Relaxed surfaces of Y3Rh2Sb3 (Cmcm)

Miller indices refer to the conventional cell with roughly a = 4.4 Å, b = 11.4 Å, c = 14.7 Å. A slab's termination, or an adsorbate's site, needn't be the most stable one. Unless it was free, the lattice is the bulk crystal's, which may come from another functional.

A (010) slab (8 Rh, 12 Sb and 12 Y atoms), relaxed in r2SCAN:
32
Lattice="4.5294 0 0 0 14.8887 0 0 0 24.4057" pbc="T T F"
Y 0 1.427 7.86
Y 0 6.017 7.86
Sb 2.265 8.105 7.897
Sb 2.265 14.228 7.897
Sb 2.265 3.722 8.262
Y 2.265 11.167 8.456
Rh 0 8.938 9.144
Rh 0 13.395 9.144
Rh 2.265 1.579 9.923
Rh 2.265 5.866 9.923
Y 0 3.722 10.603
Sb 0 11.167 10.627
Sb 0 0.616 10.825
Sb 0 6.828 10.825
Y 2.265 9.014 11.239
Y 2.265 13.319 11.239
Y 2.265 1.569 13.166
Y 2.265 5.875 13.166
Sb 0 8.06 13.581
Sb 0 14.273 13.581
Sb 0 3.722 13.779
Y 0 11.167 13.803
Rh 2.265 9.023 14.483
Rh 2.265 13.31 14.483
Rh 0 1.493 15.262
Rh 0 5.951 15.262
Y 2.265 3.722 15.95
Sb 2.265 11.167 16.144
Sb 2.265 0.661 16.509
Sb 2.265 6.784 16.509
Y 0 8.872 16.546
Y 0 13.461 16.546

A (041) slab (16 Rh, 24 Sb and 24 Y atoms), relaxed in r2SCAN with the first 30 atoms held:
64
Lattice="4.5294 0 0 2.2647 30.2669 0 0 0 27.5055" pbc="T T F"
Sb 2.265 13.608 11.488
Rh 4.529 8.309 11.879
Y 4.529 15.812 11.855
Y 2.265 28.822 11.93
Rh 2.265 0.798 12.186
Y 4.529 23.447 12.231
Sb 2.265 25.69 12.374
Sb 2.265 9.432 12.465
Y 4.529 11.675 12.608
Rh 4.529 4.058 12.653
Y 2.265 6.3 12.909
Y 4.529 19.31 12.984
Rh 4.529 26.814 12.96
Sb 2.265 21.514 13.35
Sb 2.265 3.213 13.597
Sb 2.265 17.262 13.908
Sb 4.529 29.227 14.155
Y 4.529 1.164 14.522
Rh 2.265 23.928 14.546
Y 2.265 14.174 14.596
Y 4.529 8.799 14.897
Rh 4.529 16.417 14.852
Sb 2.265 11.042 15.041
Sb 4.529 25.051 15.132
Rh 2.265 19.677 15.32
Y 2.265 27.294 15.275
Rh 4.529 12.166 15.626
Y 4.529 21.919 15.576
Y 4.529 4.662 15.651
Sb 2.265 6.866 16.017
Y 2.265 18.275 7.91
Sb 4.529 20.547 8.098
Sb 4.529 16.203 8.339
Sb 4.529 10.119 9.41
Y 4.529 13.244 9.374
Rh 4.529 22.926 9.561
Sb 2.265 24.177 9.551
Rh 2.265 15.55 9.663
Y 2.265 8.054 9.753
Rh 4.529 18.72 10.124
Y 4.529 26.218 10.099
Y 2.265 21.03 10.159
Rh 2.265 11.163 10.447
Y 2.265 3.568 10.552
Sb 4.529 5.888 10.612
Sb 4.529 1.553 10.984
Sb 2.265 17.848 10.976
Sb 2.265 2.626 16.53
Sb 4.529 18.921 16.521
Sb 4.529 14.586 16.894
Y 2.265 16.906 16.953
Rh 2.265 9.311 17.058
Y 4.529 29.711 17.347
Rh 4.529 1.754 17.382
Y 2.265 24.523 17.407
Rh 2.265 4.924 17.842
Y 2.265 12.42 17.753
Rh 2.265 27.815 17.945
Sb 4.529 26.564 17.954
Y 4.529 7.231 18.131
Sb 4.529 10.355 18.095
Sb 4.529 4.271 19.166
Sb 2.265 30.194 19.407
Y 2.265 2.199 19.596
